Relaxed structures: In0.125Ga0.875As0.125Sb0.875/In0.5625Al0.4375As on GaSb(110)

Each layer is strained to the substrate's lattice, and an alloy is one quasirandom cell.

A superlattice of the two layers (Al14As36Ga28In22Sb28), relaxed in r2SCAN:
128
Lattice="8.6394 0 0 0 12.218 0 0 0 33.6057" pbc="T T T"
Ga 4.342 0.112 1.006
Sb 6.497 4.585 1.046
Ga 4.344 6.148 1.04
Ga 8.609 6.203 1.049
In 8.613 0.197 1.111
Sb 2.138 4.615 1.099
Sb 6.404 10.688 1.091
Sb 2.231 10.771 1.124
Sb 4.349 1.596 3.197
Ga 6.566 3.076 3.225
Sb 4.34 7.72 3.21
Sb 8.616 7.743 3.228
Ga 2.172 9.231 3.242
As 8.605 1.654 3.316
Ga 2.071 3.049 3.276
Ga 6.462 9.321 3.361
Ga 4.432 0.026 5.33
Ga 8.529 0.104 5.276
Sb 6.48 4.63 5.346
Ga 4.328 6.139 5.313
Ga 8.623 6.164 5.345
Sb 2.145 10.874 5.282
Sb 2.152 4.651 5.377
As 6.49 10.799 5.379
Sb 8.62 1.655 7.434
Ga 6.468 9.309 7.423
Sb 4.336 1.578 7.497
Ga 2.174 3.129 7.522
Ga 6.461 3.155 7.531
Sb 4.417 7.624 7.497
Sb 8.532 7.664 7.499
In 2.161 9.24 7.524
Ga 4.349 0.1 9.687
Sb 2.136 4.634 9.723
Sb 6.498 4.606 9.748
Ga 4.35 6.155 9.732
Ga 8.603 6.19 9.688
Sb 6.408 10.705 9.702
In 8.612 0.175 9.798
Sb 2.235 10.793 9.813
Sb 4.35 1.61 11.836
Sb 8.622 7.751 11.831
Ga 2.074 3.057 11.901
Ga 6.563 3.079 11.915
Sb 4.339 7.707 11.9
Ga 2.181 9.221 11.903
As 8.607 1.674 11.959
Ga 6.46 9.303 11.964
Ga 4.431 0.023 13.939
Ga 8.532 0.122 13.909
Ga 8.624 6.175 13.937
Sb 2.145 10.869 13.948
Sb 6.491 4.631 14.049
Sb 2.145 4.653 14.013
Ga 4.33 6.141 14.013
As 6.49 10.802 13.985
Ga 6.464 9.314 16.046
Sb 4.34 1.594 16.078
Sb 8.619 1.632 16.098
Sb 8.53 7.675 16.076
Ga 2.179 3.133 16.173
Sb 4.429 7.6 16.212
In 2.173 9.242 16.213
Ga 6.46 3.158 16.263
As 2.264 4.55 18.206
As 6.468 10.568 18.18
In 8.6 5.951 18.294
In 4.361 12.157 18.336
In 8.592 12.15 18.322
As 6.371 4.447 18.384
Al 4.357 5.944 18.358
As 2.164 10.701 18.372
In 6.43 9.013 20.338
As 8.529 1.607 20.362
In 2.214 2.975 20.358
Al 6.433 2.973 20.402
As 4.321 7.356 20.402
As 0.011 7.561 20.372
In 2.223 9.029 20.389
As 4.441 1.464 20.484
As 6.377 4.446 22.415
In 8.606 5.954 22.445
As 2.277 10.761 22.402
In 8.608 12.177 22.435
As 2.262 4.551 22.499
Al 4.353 5.956 22.459
As 6.365 10.636 22.477
Al 4.355 12.179 22.454
As 4.325 1.563 24.368
As 0.004 1.703 24.441
Al 2.211 3.003 24.423
Al 6.438 2.988 24.429
As 4.437 7.475 24.449
As 8.532 7.671 24.44
In 2.211 9.043 24.418
Al 6.436 9.05 24.409
As 2.27 4.528 26.376
Al 4.353 5.954 26.448
As 6.469 10.547 26.373
As 6.366 4.419 26.473
In 8.605 5.961 26.468
As 2.16 10.666 26.482
In 4.351 12.157 26.469
In 8.599 12.18 26.45
As 8.526 1.585 28.538
In 2.21 2.967 28.531
Al 6.431 2.971 28.513
As 4.325 7.359 28.513
In 2.218 9.032 28.537
In 6.435 9.025 28.543
As 4.44 1.447 28.644
As 0.009 7.546 28.578
As 6.367 4.443 30.516
As 2.274 10.758 30.547
Al 4.353 5.954 30.57
Al 4.353 12.167 30.632
In 8.609 12.158 30.618
As 2.273 4.548 30.662
In 8.606 5.934 30.653
As 6.368 10.631 30.681
Al 6.439 2.973 32.503
As 4.423 7.493 32.54
As 4.325 1.535 32.573
As 0.003 1.736 32.575
Al 2.208 2.987 32.563
In 2.209 9.035 32.55
Al 6.432 9.023 32.583
As 8.541 7.653 32.658
